Relaxed structures from a DFT study of these cases:
- MoO2Br2 adsorbed on a full inhibitor layer of acetylacetone (enol) (bound by Hacac + NH2* → C5H7O2* + NH3; 3.4 per nm²) on amorphous Si3N4 with 4.3 NH2 and 4.3 NH per nm²
- the reaction N-H* + MoO2Br2 → N-MoO2Br* + HBr at a full inhibitor layer of acetylacetone (enol) (bound by Hacac + NH2* → C5H7O2* + NH3; 3.4 per nm²) on amorphous Si3N4 with 4.3 NH2 and 4.3 NH per nm²
- the reaction [C5H7O2]* + MoO2Br2 → Br* + [C5H7O2]MoO2Br at a full inhibitor layer of acetylacetone (enol) (bound by Hacac + NH2* → C5H7O2* + NH3; 3.4 per nm²) on amorphous Si3N4 with 4.3 NH2 and 4.3 NH per nm²
- MoO2Br2 adsorbed on a full inhibitor layer of acetylacetone (enol) (bound by Hacac + NH2* → C5H7O2* + NH3; 3.4 per nm²), less one molecule per cell, on amorphous Si3N4 with 4.3 NH2 and 4.3 NH per nm²
- the reaction N-H* + MoO2Br2 → N-MoO2Br* + HBr at a full inhibitor layer of acetylacetone (enol) (bound by Hacac + NH2* → C5H7O2* + NH3; 3.4 per nm²), less one molecule per cell, on amorphous Si3N4 with 4.3 NH2 and 4.3 NH per nm²
- the reaction MoO2Br2 → MoO2Br2* (in which the surface's Si-N bond parts) at a full inhibitor layer of acetylacetone (enol) (bound by Hacac + NH2* → C5H7O2* + NH3; 3.4 per nm²), less one molecule per cell, on amorphous Si3N4 with 4.3 NH2 and 4.3 NH per nm²
- the reaction [C5H7O2]* + MoO2Br2 → Br* + [C5H7O2]MoO2Br at a full inhibitor layer of acetylacetone (enol) (bound by Hacac + NH2* → C5H7O2* + NH3; 3.4 per nm²), less one molecule per cell, on amorphous Si3N4 with 4.3 NH2 and 4.3 NH per nm²

They can include metastable forms and reference structures, such as a clean host or a free molecule. Learned potentials proposed many of the starting structures, and made any amorphous part.

A slab (Br2C15H43MoN43O8Si31), relaxed in r2SCAN+rVV10 with the first 39 atoms held:
143
Lattice="10.7284 0 0 0.5929 10.8538 0 0 0 27.5" pbc="T T F"
H 2.188 4.547 6
H 5.754 2.33 6.18
H 10.494 4.261 6.169
H 3.997 7.335 6.398
H 6.981 8.052 6.417
H 3.483 2.948 6.589
H 6.258 10.457 6.727
H 5.228 4.859 6.786
Si 1.007 4.577 6.898
H 1.956 8.568 7.009
H 10.335 1.802 7.178
N 3.734 6.919 7.282
Si 5.192 1.868 7.478
N 3.711 2.662 7.536
N 8.811 6.255 7.483
H 2.967 10.382 7.474
N 5.474 0.144 7.553
H 8.732 0.884 7.605
H 11.187 8.916 7.608
N 0.959 6.191 7.706
Si 7.428 7.49 7.714
N 8.138 0.096 7.828
Si 4.791 5.75 7.882
Si 2.231 7.385 7.867
N 10.335 8.554 8.019
N 1.193 3.546 8.275
Si 10.277 6.88 8.401
N 3.258 10.443 8.433
Si 10.619 2.415 8.501
N 6.178 6.616 8.522
Si 6.697 0.455 8.707
N 6.376 2.136 8.839
Si 2.889 3.427 8.774
Si 9.291 9.658 8.783
Si 8.696 4.95 8.914
N 7.897 8.588 8.904
N 9.094 3.269 8.985
N 3.942 4.813 9.137
N 2.371 7.853 9.543
N 0.541 1.128 9.545
Si 2.261 0.798 9.608
Si 3.486 9.264 9.633
Si 7.501 3.028 9.843
N 9.793 5.966 9.794
N 7.274 4.74 9.891
N 3.069 2.268 10.002
N 4.986 8.642 10.011
Si 6.645 8.923 10.039
Si 6.426 6.199 10.213
N 9.657 10.503 10.313
N 7.113 10.534 10.352
Si 3.938 5.092 10.827
N 3.424 10.57 10.8
Si 10.542 0.242 10.885
Si 1.962 7.074 11.108
N 7.047 7.587 11.084
N 5.013 6.293 11.236
N 2.315 5.34 11.327
N 7.803 2.466 11.458
Si 10.011 5.756 11.462
Si 8.437 10.327 11.519
Si 3.68 2.449 11.614
N 4.66 3.788 11.586
Si 4.703 7.951 11.621
N 0.981 9.67 11.628
N 10.504 4.118 11.822
N 11.108 7.043 11.756
N 3.039 7.983 12.139
N 4.754 1.268 12.232
N 10.524 1.351 12.235
Si 4.395 10.702 12.24
Si 9.442 2.739 12.295
Si 1.421 4.226 12.328
H 5.178 3.984 12.442
Si 10.657 8.564 12.439
N 8.979 8.852 12.362
N 8.711 6.038 12.549
Si 7.919 7.528 12.519
Si 6.478 1.763 12.56
N 2.23 2.716 12.585
N 5.281 9.278 12.593
N 7.39 0.364 12.891
Si 2.161 9.344 12.867
Si 1.293 1.37 13.188
H 8.509 5.358 13.273
N 2.959 10.828 13.305
H 5.252 9.042 13.587
N 6.239 2.893 13.816
H 3.696 5.983 13.763
H 8.176 10.852 13.813
O 1.2 4.865 13.93
O 6.964 7.637 13.892
N 0.888 8.77 13.886
N 9.11 3.052 13.951
H 3.765 4.242 14.068
H 7.077 3.336 14.181
H 9.788 3.673 14.381
H 9.065 2.207 14.522
H 5.582 2.667 14.55
C 3.503 5.205 14.51
H 1.023 8.063 14.597
O 0.83 1.696 14.743
C 2.061 5.205 14.854
H 9.31 7.24 14.912
O 4.314 8.148 14.992
C 7.324 7.99 15.126
H 9.203 9.001 15.068
H 3.407 1.224 15.372
O 7.623 5.202 15.427
H 4.135 5.393 15.373
C 8.784 8.053 15.416
O 9.22 0.423 15.604
C 1.347 1.225 15.886
C 4.974 8.286 16.026
C 1.673 5.575 16.134
C 6.414 8.287 16.098
C 2.759 1.611 16.164
H 2.847 2.702 16.161
O 10.078 5.126 16.247
H 8.956 7.976 16.485
C 9.916 0.146 16.576
C 0.588 0.509 16.745
C 0.419 5.562 16.783
H 2.494 5.912 16.753
Mo 8.079 4.827 17.012
H 3.101 1.233 17.126
H 6.839 8.485 17.073
H 3.191 8.593 17.171
C 4.255 8.443 17.349
Br 5.906 3.784 17.613
H 8.856 10.1 17.612
H 1.057 0.215 17.676
C 9.927 10.231 17.743
H 10.415 9.254 17.821
O 8.042 6.23 17.944
H 4.661 9.279 17.922
H 4.408 7.544 17.955
Br 9.252 2.944 18.173
C 0.382 6.071 18.19
H 10.29 6.779 18.312
H 1.322 6.532 18.48
H 10.123 10.761 18.677
H 10.892 5.236 18.861

A slab (Br2C15H43MoN43O8Si31), relaxed in r2SCAN+rVV10 with the first 39 atoms held:
143
Lattice="10.7284 0 0 0.5929 10.8538 0 0 0 27.5" pbc="T T F"
H 2.188 4.547 6
H 5.754 2.33 6.18
H 10.494 4.261 6.169
H 3.997 7.335 6.398
H 6.981 8.052 6.417
H 3.483 2.948 6.589
H 6.258 10.457 6.727
H 5.228 4.859 6.786
Si 1.007 4.577 6.898
H 1.956 8.568 7.009
H 10.335 1.802 7.178
N 3.734 6.919 7.282
Si 5.192 1.868 7.478
N 3.711 2.662 7.536
N 8.811 6.255 7.483
H 2.967 10.382 7.474
N 5.474 0.144 7.553
H 8.732 0.884 7.605
H 11.187 8.916 7.608
N 0.959 6.191 7.706
Si 7.428 7.49 7.714
N 8.138 0.096 7.828
Si 4.791 5.75 7.882
Si 2.231 7.385 7.867
N 10.335 8.554 8.019
N 1.193 3.546 8.275
Si 10.277 6.88 8.401
N 3.258 10.443 8.433
Si 10.619 2.415 8.501
N 6.178 6.616 8.522
Si 6.697 0.455 8.707
N 6.376 2.136 8.839
Si 2.889 3.427 8.774
Si 9.291 9.658 8.783
Si 8.696 4.95 8.914
N 7.897 8.588 8.904
N 9.094 3.269 8.985
N 3.942 4.813 9.137
N 2.371 7.853 9.543
Si 2.262 0.799 9.609
N 0.542 1.134 9.551
Si 3.486 9.264 9.633
Si 7.501 3.025 9.842
N 9.792 5.966 9.792
N 7.275 4.738 9.895
N 3.067 2.269 10.005
N 4.986 8.641 10.011
Si 6.644 8.918 10.037
Si 6.425 6.198 10.214
N 7.107 10.531 10.344
N 9.654 10.521 10.314
Si 3.934 5.096 10.827
N 3.429 10.571 10.798
Si 10.543 0.251 10.891
Si 1.963 7.08 11.11
N 7.047 7.585 11.084
N 5.011 6.295 11.237
N 2.315 5.348 11.331
N 7.808 2.449 11.457
Si 10.015 5.76 11.46
Si 8.43 10.346 11.509
Si 3.672 2.452 11.618
N 4.656 3.789 11.582
Si 4.705 7.955 11.623
N 0.98 9.673 11.618
N 11.105 7.054 11.75
N 10.515 4.121 11.813
N 3.039 7.991 12.141
N 4.75 1.271 12.241
Si 4.394 10.702 12.242
N 10.522 1.355 12.253
Si 9.45 2.754 12.283
Si 1.425 4.236 12.342
H 5.164 3.99 12.441
Si 10.646 8.573 12.429
N 8.964 8.865 12.357
N 8.715 6.04 12.545
Si 7.914 7.525 12.523
Si 6.47 1.778 12.557
N 2.229 2.721 12.597
N 5.286 9.28 12.601
N 7.402 0.39 12.906
Si 2.156 9.351 12.866
Si 1.295 1.375 13.209
H 8.542 5.358 13.278
N 2.96 10.831 13.299
H 5.214 9.03 13.594
H 7.815 10.658 13.71
N 6.227 2.914 13.806
H 3.685 6.043 13.751
N 9.094 3.149 13.91
O 1.196 4.875 13.93
O 6.962 7.613 13.896
N 0.869 8.797 13.877
H 7.004 3.468 14.146
H 3.761 4.3 14.053
H 9.824 3.657 14.397
H 8.787 2.38 14.493
H 5.547 2.728 14.529
C 3.498 5.263 14.494
H 0.974 8.147 14.644
O 0.838 1.647 14.781
H 9.511 0.001 14.85
C 2.057 5.251 14.851
H 9.25 8.797 14.899
O 4.319 8.203 14.992
H 3.504 1.682 15.123
H 9.247 7.051 15.064
C 7.322 7.948 15.142
H 4.132 5.451 15.357
C 8.78 7.968 15.428
O 7.617 5.12 15.506
C 9.375 0.195 15.917
C 1.559 1.227 15.856
C 2.896 1.863 16.015
C 4.97 8.269 16.039
H 9.349 1.272 16.061
H 2.78 2.945 16.124
C 1.676 5.642 16.119
C 6.415 8.254 16.112
O 10.1 5.129 16.272
H 9.037 10.605 16.267
H 8.988 8.093 16.486
C 1.081 0.308 16.717
H 2.495 6.007 16.723
C 11.12 10.465 16.69
C 0.425 5.622 16.789
H 3.421 1.479 16.887
Mo 8.125 4.798 17.092
H 6.842 8.425 17.092
H 3.18 8.466 17.208
O 10.985 9.433 17.343
C 4.252 8.354 17.364
H 1.736 0.003 17.523
Br 6.007 3.692 17.755
H 4.456 7.45 17.948
O 8.07 6.217 17.991
H 4.632 9.19 17.956
C 0.382 6.228 18.15
H 10.638 7.214 18.069
Br 9.399 2.948 18.201
H 1.379 6.377 18.556
H 10.514 5.624 18.831

A slab (Br2C15H43MoN43O8Si31), relaxed in r2SCAN+rVV10 with the first 39 atoms held:
143
Lattice="10.7284 0 0 0.5929 10.8538 0 0 0 27.5" pbc="T T F"
H 2.188 4.547 6
H 5.754 2.33 6.18
H 10.494 4.261 6.169
H 3.997 7.335 6.398
H 6.981 8.052 6.417
H 3.483 2.948 6.589
H 6.258 10.457 6.727
H 5.228 4.859 6.786
Si 1.007 4.577 6.898
H 1.956 8.568 7.009
H 10.335 1.802 7.178
N 3.734 6.919 7.282
Si 5.192 1.868 7.478
N 3.711 2.662 7.536
N 8.811 6.255 7.483
H 2.967 10.382 7.474
N 5.474 0.144 7.553
H 8.732 0.884 7.605
H 11.187 8.916 7.608
N 0.959 6.191 7.706
Si 7.428 7.49 7.714
N 8.138 0.096 7.828
Si 4.791 5.75 7.882
Si 2.231 7.385 7.867
N 10.335 8.554 8.019
N 1.193 3.546 8.275
Si 10.277 6.88 8.401
N 3.258 10.443 8.433
Si 10.619 2.415 8.501
N 6.178 6.616 8.522
Si 6.697 0.455 8.707
N 6.376 2.136 8.839
Si 2.889 3.427 8.774
Si 9.291 9.658 8.783
Si 8.696 4.95 8.914
N 7.897 8.588 8.904
N 9.094 3.269 8.985
N 3.942 4.813 9.137
N 2.371 7.853 9.543
Si 2.262 0.798 9.609
N 0.541 1.133 9.551
Si 3.487 9.264 9.633
Si 7.501 3.025 9.842
N 9.793 5.966 9.792
N 7.275 4.738 9.895
N 3.067 2.269 10.004
N 4.986 8.641 10.012
Si 6.644 8.918 10.037
Si 6.425 6.198 10.214
N 7.107 10.531 10.344
N 9.654 10.521 10.315
Si 3.934 5.096 10.826
N 3.429 10.571 10.798
Si 10.543 0.252 10.891
Si 1.963 7.08 11.11
N 7.047 7.584 11.084
N 5.011 6.294 11.237
N 2.315 5.348 11.33
N 7.808 2.449 11.457
Si 10.015 5.76 11.46
Si 8.43 10.347 11.509
Si 3.672 2.451 11.618
N 4.656 3.789 11.581
Si 4.704 7.954 11.624
N 0.98 9.673 11.618
N 11.105 7.054 11.75
N 10.515 4.121 11.812
N 3.039 7.991 12.141
N 4.75 1.271 12.241
Si 4.394 10.702 12.242
N 10.521 1.355 12.253
Si 9.449 2.754 12.283
Si 1.425 4.235 12.341
H 5.164 3.99 12.441
Si 10.646 8.573 12.429
N 8.963 8.865 12.357
N 8.716 6.04 12.546
Si 7.915 7.524 12.524
Si 6.47 1.779 12.557
N 2.229 2.721 12.596
N 5.285 9.279 12.602
N 7.402 0.391 12.906
Si 2.156 9.352 12.866
Si 1.294 1.375 13.208
H 8.541 5.356 13.276
N 2.959 10.832 13.299
H 5.213 9.029 13.595
H 7.813 10.658 13.71
N 6.226 2.914 13.805
H 3.688 6.043 13.755
N 9.092 3.151 13.909
O 1.196 4.876 13.93
O 6.963 7.612 13.897
N 0.868 8.797 13.878
H 3.759 4.298 14.047
H 7.002 3.47 14.145
H 9.825 3.656 14.396
H 8.783 2.383 14.491
H 5.547 2.727 14.529
C 3.498 5.259 14.494
H 0.973 8.148 14.645
O 0.838 1.649 14.781
C 2.057 5.252 14.849
H 9.506 0.007 14.856
H 9.246 8.804 14.898
O 4.317 8.194 14.991
H 3.506 1.683 15.12
H 9.249 7.058 15.069
C 7.321 7.949 15.143
H 4.133 5.44 15.358
C 8.778 7.975 15.429
O 7.617 5.128 15.505
C 9.376 0.204 15.923
C 1.561 1.228 15.855
C 2.898 1.865 16.011
C 4.968 8.265 16.038
H 9.357 1.282 16.063
H 2.781 2.948 16.119
C 1.676 5.646 16.117
C 6.412 8.254 16.112
O 10.101 5.131 16.269
H 9.036 10.62 16.278
H 8.985 8.106 16.487
C 1.084 0.309 16.716
H 2.494 6.012 16.72
C 11.122 10.468 16.691
C 0.425 5.628 16.786
H 3.423 1.482 16.884
Mo 8.126 4.802 17.09
H 6.839 8.429 17.091
H 3.178 8.477 17.204
O 10.986 9.436 17.343
C 4.248 8.353 17.362
H 1.741 0.002 17.52
Br 6.01 3.684 17.741
H 4.441 7.445 17.942
O 8.061 6.217 17.994
H 4.635 9.182 17.959
C 0.377 6.238 18.145
H 10.59 7.201 18.071
Br 9.4 2.96 18.216
H 1.373 6.428 18.537
H 10.544 5.609 18.834

A slab (C15H43N43O6Si31), relaxed in r2SCAN+rVV10 with the first 39 atoms held:
138
Lattice="10.7284 0 0 0.5929 10.8538 0 0 0 27.5" pbc="T T F"
H 2.188 4.547 6
H 5.754 2.33 6.18
H 10.494 4.261 6.169
H 3.997 7.335 6.398
H 6.981 8.052 6.417
H 3.483 2.948 6.589
H 6.258 10.457 6.727
H 5.228 4.859 6.786
Si 1.007 4.577 6.898
H 1.956 8.568 7.009
H 10.335 1.802 7.178
N 3.734 6.919 7.282
Si 5.192 1.868 7.478
N 3.711 2.662 7.536
N 8.811 6.255 7.483
H 2.967 10.382 7.474
N 5.474 0.144 7.553
H 8.732 0.884 7.605
H 11.187 8.916 7.608
N 0.959 6.191 7.706
Si 7.428 7.49 7.714
N 8.138 0.096 7.828
Si 4.791 5.75 7.882
Si 2.231 7.385 7.867
N 10.335 8.554 8.019
N 1.193 3.546 8.275
Si 10.277 6.88 8.401
N 3.258 10.443 8.433
Si 10.619 2.415 8.501
N 6.178 6.616 8.522
Si 6.697 0.455 8.707
N 6.376 2.136 8.839
Si 2.889 3.427 8.774
Si 9.291 9.658 8.783
Si 8.696 4.95 8.914
N 7.897 8.588 8.904
N 9.094 3.269 8.985
N 3.942 4.813 9.137
N 2.371 7.853 9.543
Si 2.257 0.797 9.61
N 0.536 1.132 9.556
Si 3.485 9.263 9.632
Si 7.501 3.026 9.84
N 9.794 5.965 9.79
N 7.275 4.738 9.894
N 3.065 2.266 10.001
N 4.986 8.641 10.011
Si 6.645 8.918 10.039
Si 6.426 6.198 10.215
N 7.106 10.531 10.346
N 9.652 10.509 10.321
Si 3.932 5.097 10.825
N 3.422 10.567 10.799
Si 10.535 0.256 10.901
Si 1.962 7.077 11.11
N 7.052 7.585 11.088
N 5.014 6.294 11.238
N 2.312 5.347 11.316
N 7.802 2.45 11.454
Si 10.023 5.759 11.456
Si 8.427 10.34 11.516
Si 3.666 2.449 11.617
N 4.651 3.787 11.579
Si 4.701 7.954 11.621
N 0.972 9.683 11.639
N 11.102 7.062 11.743
N 10.518 4.123 11.811
N 3.037 7.993 12.141
N 4.747 1.268 12.234
Si 4.391 10.698 12.241
N 10.508 1.363 12.262
Si 9.445 2.77 12.296
H 5.155 3.993 12.439
Si 1.431 4.24 12.351
Si 10.645 8.571 12.442
N 8.958 8.863 12.389
Si 6.464 1.775 12.544
N 8.718 6.034 12.539
Si 7.914 7.516 12.531
N 2.228 2.711 12.593
N 5.291 9.277 12.598
N 7.4 0.393 12.906
Si 2.154 9.349 12.876
Si 1.288 1.373 13.206
H 8.564 5.331 13.254
N 2.96 10.83 13.303
H 5.221 9.032 13.593
H 7.823 10.664 13.715
N 6.214 2.907 13.803
H 3.702 6.086 13.751
N 9.053 3.183 13.913
O 1.242 4.881 13.897
O 6.956 7.565 13.914
N 0.873 8.78 13.892
H 3.851 4.355 14.091
H 7.026 3.392 14.168
H 9.739 3.727 14.438
H 8.769 2.407 14.496
H 5.518 2.703 14.505
C 3.533 5.314 14.506
H 0.996 8.096 14.628
O 0.807 1.618 14.778
H 9.48 0.099 14.907
C 2.092 5.238 14.859
O 4.326 8.28 15
H 9.311 8.429 14.986
H 3.476 1.625 15.121
H 9.136 6.687 15.218
C 7.301 7.766 15.194
H 4.144 5.544 15.376
C 8.746 7.661 15.523
C 1.523 1.216 15.858
C 9.323 0.193 15.985
C 2.866 1.848 16.002
O 10.122 4.796 16.037
H 2.748 2.934 16.064
C 1.652 5.521 16.115
C 4.948 8.207 16.062
H 9.232 1.258 16.212
C 6.383 8.039 16.165
H 9.008 10.519 16.277
C 0.31 5.358 16.638
H 8.932 7.804 16.584
C 1.044 0.315 16.74
C 11.088 10.462 16.73
H 2.401 5.887 16.806
H 3.379 1.489 16.892
H 6.795 8.115 17.164
H 3.139 8.453 17.19
C 4.201 8.298 17.371
O 10.962 9.429 17.382
H 1.707 0.02 17.545
C 10.811 5.928 18.016
H 10.96 7.012 17.995
H 4.354 7.386 17.956
H 4.597 9.118 17.976
H 9.803 5.698 18.353
H 0.81 5.52 18.723

A slab (C15H43N43O6Si31), relaxed in r2SCAN+rVV10 with the first 39 atoms held:
138
Lattice="10.7284 0 0 0.5929 10.8538 0 0 0 27.5" pbc="T T F"
H 2.188 4.547 6
H 5.754 2.33 6.18
H 10.494 4.261 6.169
H 3.997 7.335 6.398
H 6.981 8.052 6.417
H 3.483 2.948 6.589
H 6.258 10.457 6.727
H 5.228 4.859 6.786
Si 1.007 4.577 6.898
H 1.956 8.568 7.009
H 10.335 1.802 7.178
N 3.734 6.919 7.282
Si 5.192 1.868 7.478
N 3.711 2.662 7.536
N 8.811 6.255 7.483
H 2.967 10.382 7.474
N 5.474 0.144 7.553
H 8.732 0.884 7.605
H 11.187 8.916 7.608
N 0.959 6.191 7.706
Si 7.428 7.49 7.714
N 8.138 0.096 7.828
Si 4.791 5.75 7.882
Si 2.231 7.385 7.867
N 10.335 8.554 8.019
N 1.193 3.546 8.275
Si 10.277 6.88 8.401
N 3.258 10.443 8.433
Si 10.619 2.415 8.501
N 6.178 6.616 8.522
Si 6.697 0.455 8.707
N 6.376 2.136 8.839
Si 2.889 3.427 8.774
Si 9.291 9.658 8.783
Si 8.696 4.95 8.914
N 7.897 8.588 8.904
N 9.094 3.269 8.985
N 3.942 4.813 9.137
N 2.371 7.853 9.543
N 0.547 1.137 9.548
Si 2.266 0.796 9.613
Si 3.491 9.26 9.631
Si 7.498 3.025 9.842
N 9.782 5.976 9.792
N 7.274 4.739 9.893
N 3.069 2.27 10.008
N 4.986 8.625 10.008
Si 6.644 8.92 10.039
Si 6.425 6.197 10.218
N 7.106 10.533 10.337
N 9.651 10.539 10.301
Si 3.935 5.091 10.829
N 3.432 10.561 10.802
Si 10.535 0.267 10.881
Si 1.968 7.076 11.104
N 7.045 7.585 11.098
N 2.314 5.346 11.312
N 5.016 6.286 11.253
N 7.792 2.454 11.457
Si 10.018 5.765 11.451
Si 8.435 10.358 11.5
Si 3.661 2.449 11.629
N 4.644 3.789 11.606
Si 4.715 7.95 11.628
N 0.979 9.685 11.595
N 11.113 7.058 11.742
N 10.502 4.123 11.799
N 3.044 7.997 12.14
N 4.74 1.267 12.238
N 10.498 1.362 12.246
Si 9.427 2.769 12.29
Si 1.418 4.24 12.332
N 8.98 8.875 12.318
Si 4.383 10.707 12.256
Si 10.65 8.581 12.41
H 5.127 3.983 12.482
N 8.708 6.03 12.543
Si 7.953 7.536 12.515
Si 6.463 1.757 12.552
N 2.215 2.719 12.601
N 5.266 9.281 12.595
Si 2.144 9.366 12.84
N 7.395 0.376 12.895
Si 1.268 1.381 13.198
N 2.939 10.841 13.302
H 8.922 5.63 13.453
H 5.774 9.287 13.475
H 7.779 10.65 13.703
N 6.211 2.866 13.834
H 3.616 6.139 13.773
N 9.064 3.103 13.936
O 1.189 4.915 13.854
O 7.155 7.816 13.948
N 0.867 8.8 13.86
H 7.085 3.244 14.196
H 6.27 5.342 14.161
H 9.671 3.778 14.392
H 3.779 4.491 14.383
H 9.002 2.277 14.516
H 5.618 2.512 14.574
C 3.391 5.486 14.622
H 0.963 8.108 14.591
O 0.745 1.623 14.756
C 1.92 5.439 14.823
H 9.597 0.031 14.876
C 6.617 7.249 15.023
C 6.652 5.772 15.088
H 3.429 1.692 15.232
H 7.688 5.44 15.207
O 6.341 10.217 15.153
O 9.782 5.602 15.386
H 3.893 5.875 15.503
C 9.304 0.007 15.925
C 1.436 1.326 15.88
H 2.599 3.099 15.909
H 6.073 5.396 15.929
C 2.746 2.023 16.021
C 1.329 5.909 15.959
C 6.091 8.017 16.019
C 6.054 9.462 16.087
H 9.111 10.122 16.071
H 8.921 0.998 16.192
C 10.632 5.93 16.222
H 1.982 6.298 16.729
C 0.961 0.475 16.813
C 11.061 10.524 16.817
H 5.711 7.48 16.879
H 3.198 1.819 16.989
H 5.086 0.27 17.378
C 5.625 10.039 17.414
C 10.208 6.414 17.578
H 10.385 7.493 17.645
O 10.981 9.591 17.611
H 4.602 9.727 17.643
H 1.598 0.294 17.67
H 9.149 6.216 17.727
H 6.263 9.663 18.218
H 10.798 5.946 18.368

A slab (BrC15H42MoN43O8Si31), relaxed in r2SCAN+rVV10 with the first 39 atoms held:
141
Lattice="10.7284 0 0 0.5929 10.8538 0 0 0 27.5" pbc="T T F"
H 2.188 4.547 6
H 5.754 2.33 6.18
H 10.494 4.261 6.169
H 3.997 7.335 6.398
H 6.981 8.052 6.417
H 3.483 2.948 6.589
H 6.258 10.457 6.727
H 5.228 4.859 6.786
Si 1.007 4.577 6.898
H 1.956 8.568 7.009
H 10.335 1.802 7.178
N 3.734 6.919 7.282
Si 5.192 1.868 7.478
N 3.711 2.662 7.536
N 8.811 6.255 7.483
H 2.967 10.382 7.474
N 5.474 0.144 7.553
H 8.732 0.884 7.605
H 11.187 8.916 7.608
N 0.959 6.191 7.706
Si 7.428 7.49 7.714
N 8.138 0.096 7.828
Si 4.791 5.75 7.882
Si 2.231 7.385 7.867
N 10.335 8.554 8.019
N 1.193 3.546 8.275
Si 10.277 6.88 8.401
N 3.258 10.443 8.433
Si 10.619 2.415 8.501
N 6.178 6.616 8.522
Si 6.697 0.455 8.707
N 6.376 2.136 8.839
Si 2.889 3.427 8.774
Si 9.291 9.658 8.783
Si 8.696 4.95 8.914
N 7.897 8.588 8.904
N 9.094 3.269 8.985
N 3.942 4.813 9.137
N 2.371 7.853 9.543
Si 2.278 0.802 9.617
N 0.561 1.151 9.551
Si 3.488 9.262 9.634
Si 7.492 3.026 9.845
N 9.777 5.976 9.79
N 7.275 4.741 9.897
N 3.074 2.284 10.022
N 4.987 8.624 9.994
Si 6.638 8.928 10.031
Si 6.421 6.197 10.216
N 7.109 10.536 10.332
N 9.656 10.573 10.28
Si 3.933 5.081 10.832
N 3.448 10.566 10.802
Si 10.541 0.28 10.876
Si 1.982 7.068 11.098
N 7.014 7.598 11.11
N 5.011 6.28 11.244
N 2.317 5.335 11.325
Si 10.021 5.762 11.446
N 7.762 2.453 11.468
Si 8.45 10.36 11.476
N 4.649 3.79 11.648
Si 4.736 7.951 11.618
N 0.992 9.685 11.552
Si 3.645 2.454 11.656
N 0.398 7.046 11.724
N 10.488 4.115 11.796
N 3.059 8.009 12.113
N 4.737 1.266 12.229
N 9.012 8.876 12.247
N 10.486 1.363 12.251
Si 9.415 2.762 12.294
Si 4.37 10.712 12.276
Si 1.402 4.243 12.354
Si 10.672 8.579 12.368
H 5.034 4.063 12.546
N 8.716 6.047 12.54
Si 7.98 7.56 12.492
Si 6.447 1.713 12.552
N 2.202 2.722 12.631
N 5.25 9.285 12.61
Si 2.148 9.372 12.81
N 7.385 0.338 12.883
Si 1.25 1.38 13.241
N 2.918 10.845 13.296
H 5.875 9.296 13.404
H 8.978 5.716 13.47
H 7.842 10.627 13.717
H 6.256 5.509 13.833
H 3.446 6.413 13.768
N 0.879 8.794 13.811
N 8.994 3.094 13.938
O 1.122 4.929 13.86
O 7.263 7.935 13.947
N 6.291 2.654 14.011
H 7.196 3.175 14.151
H 9.517 3.851 14.377
H 3.689 4.77 14.393
H 9.064 2.282 14.541
C 3.246 5.744 14.611
H 0.965 8.144 14.582
O 0.623 1.623 14.741
C 1.783 5.606 14.788
C 6.528 5.837 14.841
C 6.575 7.311 14.902
H 10.124 10.823 15.018
H 7.525 5.441 15.059
O 3.982 1.377 15.319
O 9.625 5.579 15.314
O 6.502 10.288 15.364
H 3.709 6.15 15.505
H 5.832 5.431 15.565
Mo 5.398 2.227 15.657
H 9.71 9.23 15.7
H 2.442 3.203 15.775
C 1.132 6.129 15.866
C 5.961 8.023 15.885
C 10.104 10.219 15.925
C 1.085 1.571 16.015
C 10.445 6.033 16.127
C 5.903 9.458 16.071
O 4.864 3.705 16.292
C 1.712 2.828 16.489
H 0.931 3.586 16.587
H 1.735 6.641 16.604
H 5.425 7.432 16.615
C 0.73 10.125 16.57
H 9.436 10.714 16.636
C 0.894 0.503 16.809
H 3.984 10.024 16.765
O 1.14 9.069 17.042
C 4.987 9.89 17.184
Br 7.006 1.685 17.442
H 2.193 2.697 17.456
C 9.976 6.49 17.479
H 8.891 6.575 17.489
H 5.3 10.837 17.615
H 10.451 7.435 17.743
H 1.387 0.533 17.775
H 4.919 9.133 17.964
H 10.279 5.75 18.226
